Relaxed surfaces of Ca6SrPd3O12 (C2)

Miller indices refer to the conventional cell with roughly a = 9.2 Å, b = 9.4 Å, c = 6.5 Å, beta = 90.5°. A slab's termination, or an adsorbate's site, needn't be the most stable one. Unless it was free, the lattice is the bulk crystal's, which may come from another functional.

A (11-1) slab (18 Ca, 36 O, 9 Pd and 3 Sr atoms), relaxed in r2SCAN with the first 22 atoms held:
66
Lattice="6.5779 0 0 -0.1945 9.2224 0 0 0 28.2066" pbc="T T F"
Ca 3.984 1.742 12.356
Sr 5.781 5.087 12.427
O 5.899 9.187 12.437
O 3.664 6.877 12.484
Ca 1.478 8.1 12.831
O 5.976 2.745 12.967
O 3.424 4.013 13.19
O 1.855 1.368 13.355
O 1.242 5.881 13.439
Pd 6.539 1.135 13.997
Pd 3.12 5.802 14.1
Ca 4.824 8.016 14.113
Pd 2.047 3.118 14.4
O 4.647 0.994 14.679
O 5.038 5.791 14.79
O 0.301 8.671 15.01
O 2.833 7.48 15.153
Ca 4.937 3.403 15.295
O 0.586 2.281 15.553
O 2.539 4.66 15.654
Ca 0.64 6.359 15.774
Ca 2.537 0.493 15.851
O 3.677 2.344 7.839
O 5.918 4.71 7.804
Sr 5.746 0.509 7.867
Ca 4.04 6.393 7.986
Ca 1.585 3.568 8.355
O 5.875 7.512 8.509
O 3.323 8.604 8.562
O 1.147 1.43 8.807
O 1.882 5.901 8.775
Pd 3.104 1.231 9.38
Ca 4.898 3.44 9.384
Pd -0.088 5.804 9.354
Pd 1.979 7.731 9.772
O 5.027 1.201 10.104
O 4.605 5.661 10.078
O 0.37 4.086 10.355
O 2.875 2.92 10.455
Ca 4.841 8.064 10.666
O 2.544 0.092 10.998
O 0.549 6.9 10.963
Ca 0.7 1.784 11.101
Ca 2.403 5.157 11.193
Sr 5.903 0.481 17.02
Ca 3.915 6.28 16.976
O 5.955 4.539 17.133
O 3.907 2.2 17.165
Ca 1.582 3.45 17.393
O 5.896 7.326 17.648
O 3.401 8.566 17.913
O 1.472 1.211 17.998
O 1.737 5.904 18.047
Pd 6.405 5.708 18.703
Pd 3.311 1.142 18.79
Ca 4.916 3.382 18.906
Pd 1.935 7.711 19.106
O 4.462 5.654 19.332
O 5.304 1.072 19.467
O 2.861 2.896 19.692
O 0.391 3.967 19.65
Ca 4.89 7.963 19.71
Ca 0.879 1.699 20.112
Ca 2.304 5.062 20.141
O 0.48 6.878 20.222
O 2.566 0.039 20.292

A (10-1) slab (24 Ca, 48 O, 12 Pd and 4 Sr atoms), relaxed in r2SCAN:
88
Lattice="9.3961 0 0 0 11.2161 0 0 0 26.5663" pbc="T T F"
O 3.271 7.608 7.874
O 1.721 2.235 8.14
O 1.447 5.197 8.199
O 3.585 10.991 8.191
Ca 2.337 9.318 8.891
Ca 5.073 7.436 9.131
Ca 9.13 1.767 9.18
Sr 5.42 3.736 9.227
Pd 2.404 6.529 9.283
O 0.778 10.991 9.266
Pd 2.502 0.9 9.402
Pd 1.741 3.706 9.447
O 4.072 5.5 9.404
O 0.633 7.688 9.419
Ca 8.613 9.423 9.508
Ca 9.034 5.621 9.7
Ca 5.156 11.109 9.741
O 4.198 1.902 9.807
O 7.544 0.359 10.194
O 7.912 3.507 10.323
O 6.687 6.077 10.311
O 6.368 9.072 10.337
O 3.344 7.837 10.615
O 1.449 2.09 10.811
O 1.739 5.281 10.834
O 3.02 10.83 10.9
O 5.381 3.67 11.724
Ca 3.939 5.608 11.736
Pd 6.506 7.537 11.725
O 8.893 9.376 11.709
Ca 0.892 0 11.796
Ca 6.958 1.93 11.767
Pd 7.138 4.724 11.789
Pd 7.147 10.354 11.779
Sr 1.082 7.531 11.95
Ca 3.618 1.86 12.049
O 5.434 0.169 12.081
O 8.854 5.666 12.107
Ca 0.741 3.726 12.321
Ca 3.996 9.33 12.296
O 8.041 0.34 13.094
O 6.274 6.015 13.05
O 6.497 9.019 13.14
O 7.666 3.503 13.295
O 2.968 3.999 13.272
O 1.799 9.7 13.427
O 1.576 1.488 13.516
O 3.343 7.162 13.472
Ca 5.439 3.776 14.245
Ca 8.694 9.388 14.27
O 4.156 1.836 14.46
Ca 8.316 5.643 14.517
O 0.736 7.334 14.485
Sr 5.781 11.188 14.616
Ca 8.637 1.894 14.83
Pd 2.44 2.778 14.777
O 0.683 3.832 14.842
Ca 2.26 5.572 14.799
Ca 5.59 7.502 14.77
Pd 2.449 8.364 14.787
Pd 1.808 11.181 14.841
O 4.195 9.342 14.857
O 6.437 2.221 15.732
O 7.718 7.889 15.666
O 6.147 5.412 15.756
O 8.042 10.882 15.952
O 3.214 3.996 16.243
O 1.67 9.647 16.23
O 1.989 1.425 16.256
O 2.846 7.143 16.372
O 8.896 5.601 16.759
Ca 0.458 7.609 16.826
Ca 4.336 1.882 16.866
Pd 6.439 3.797 17.119
Ca 3.915 9.296 17.058
O 5.331 11.03 17.148
O 8.77 2.003 17.163
Pd 7.2 6.603 17.164
Pd 7.102 0.974 17.284
Sr 0.722 3.767 17.339
O 5.476 7.727 17.3
Ca 0.375 0.066 17.436
Ca 4.432 5.736 17.386
Ca 7.035 9.401 17.676
O 6.145 2.305 18.367
O 6.419 5.267 18.427
O 8.283 7.728 18.375
O 7.969 11.111 18.692

A (010) slab (18 Ca, 36 O, 9 Pd and 3 Sr atoms), relaxed in r2SCAN with the first 22 atoms held:
66
Lattice="6.5293 0 0 0.124 9.2073 0 0 0 28.2644" pbc="T T F"
O 5.27 1.334 12.398
O 1.383 7.873 12.398
Ca 0.873 2.878 12.484
Ca 5.781 6.329 12.484
Ca 3.265 0 12.889
O 5.276 4.014 13.163
O 1.377 5.194 13.163
O 2.942 2.419 13.594
O 3.711 6.788 13.594
Pd 4.872 2.279 14.106
Pd 1.782 6.928 14.106
Ca 3.327 4.604 14.235
Pd 0 0 14.815
O 0.248 2.025 14.757
O 6.405 7.183 14.757
O 4.559 0.515 15.025
O 2.094 8.692 15.025
Sr 0.062 4.604 15.531
O 4.406 3.274 15.823
O 2.247 5.933 15.823
Ca 2.441 1.663 15.866
Ca 4.212 7.544 15.866
O 1.287 3.368 7.784
O 5.367 5.839 7.784
Ca 5.971 1.93 7.99
Ca 0.682 7.277 7.99
Ca 3.327 4.604 8.289
O 1.215 0.601 8.562
O 5.438 8.607 8.562
O 3.768 2.305 8.85
O 2.885 6.903 8.85
Ca 3.265 0 9.308
Pd 1.796 2.355 9.403
Pd 4.858 6.853 9.403
O 6.437 2.576 10.155
Pd 0.062 4.604 10.157
O 0.217 6.632 10.155
O 2.056 4.113 10.375
O 4.597 5.094 10.375
Sr 0 0 10.814
O 2.287 1.298 11.113
O 4.366 7.909 11.113
Ca 4.133 2.911 11.151
Ca 2.52 6.296 11.151
Ca 5.736 1.737 17.115
O 1.221 3.226 17.123
O 5.432 5.982 17.123
Ca 0.917 7.471 17.115
Ca 3.327 4.604 17.48
O 1.255 0.567 17.978
O 5.399 8.64 17.978
O 3.545 2.2 18.237
O 3.108 7.007 18.237
Pd 1.644 2.326 18.864
Pd 5.01 6.881 18.864
Ca 3.265 0 18.968
O 6.225 2.529 19.576
O 0.428 6.678 19.576
O 2.035 4.136 19.707
Pd 0.062 4.604 19.717
O 4.618 5.071 19.707
Sr 0 0 20.141
Ca 4.006 2.965 20.293
Ca 2.647 6.242 20.293
O 2.254 1.33 20.524
O 4.399 7.878 20.524

A (22-1) slab (24 Ca, 48 O, 12 Pd and 4 Sr atoms), relaxed in r2SCAN with the first 37 atoms held:
88
Lattice="6.5779 0 0 -0.256 14.564 0 0 0 28.3098" pbc="T T F"
Pd -0.039 2.903 11.752
Ca 0.64 8.42 11.765
Sr 5.719 11.97 11.949
O 2.539 6.772 12.195
Ca 4.937 5.466 12.257
O 4.647 2.986 12.443
Ca 5.019 0.721 12.61
O 1.181 13.047 12.654
O 0.586 4.485 12.86
Ca 3.923 8.778 12.951
O 3.363 11.197 13.015
O 5.915 9.924 13.209
O 0.495 1.628 13.251
Pd 3.058 13.183 13.306
O 6.032 7.12 13.596
Ca 2.537 2.887 13.714
O 3.028 0.545 13.767
O 1.793 8.743 14.017
O 4.977 13.393 13.963
Ca 1.611 6.216 14.317
O 3.797 4.946 14.379
Pd 1.985 10.736 14.448
Pd -0.101 8.728 14.7
Ca 0.579 14.246 14.714
Sr 5.913 3.232 14.897
O 2.477 12.598 15.143
Ca 4.876 11.292 15.205
O 4.586 8.812 15.391
O 1.375 4.308 15.602
Ca 4.957 6.546 15.558
O 0.524 10.311 15.808
Ca 4.117 0.04 15.899
O 3.557 2.459 15.963
O 6.109 1.185 16.157
O 0.434 7.454 16.199
Pd 3.252 4.445 16.254
O 5.97 12.945 16.544
O 6.312 9.97 7.812
O 1.934 11.586 8.322
O 3.738 7.825 8.486
Ca 1.77 9.183 8.481
Pd 2.139 13.589 8.576
Pd 0.031 11.591 8.828
O 3.163 0.785 9.132
Sr 5.761 6.158 9.094
Ca 4.896 9.475 9.473
O 4.713 11.829 9.558
Ca 4.849 14.181 9.555
O 1.163 7.377 9.699
O 0.579 13.367 9.779
Ca 3.963 2.929 10.123
O 3.442 5.331 10.147
Pd 3.11 7.341 10.304
O 5.9 4.186 10.372
O 0.389 10.473 10.386
O 5.983 1.318 10.648
O 2.897 9.304 10.737
Ca 2.482 11.605 10.762
O 5.039 7.56 10.975
Ca 1.716 0.475 11.215
O 1.912 2.875 11.203
Pd 2.061 4.902 11.524
O 3.635 13.651 11.464
Ca 2.527 8.71 16.633
O 2.963 6.364 16.693
O 1.949 0.018 17.023
O 5.185 4.588 16.958
Ca 1.451 11.946 17.152
O 3.605 10.905 17.331
Pd 2.151 2.058 17.452
Ca 0.774 5.5 17.562
Pd 0.043 0.014 17.676
Ca 5.087 2.459 17.928
O 2.671 3.931 18.121
Sr 5.995 8.772 18.142
O 4.663 0.179 18.287
O 1.439 10.032 18.632
Ca 4.808 12.484 18.592
O 3.625 8.359 18.674
O 0.682 1.61 18.759
Ca 4.058 6.093 18.756
O 6.093 6.553 18.966
O 0.321 13.25 19.135
Pd 3.344 10.244 19.16
Ca 2.252 14.402 19.279
O 5.265 10.579 19.738
O 2.82 12.199 19.685
Ca 0.712 11.353 20.23
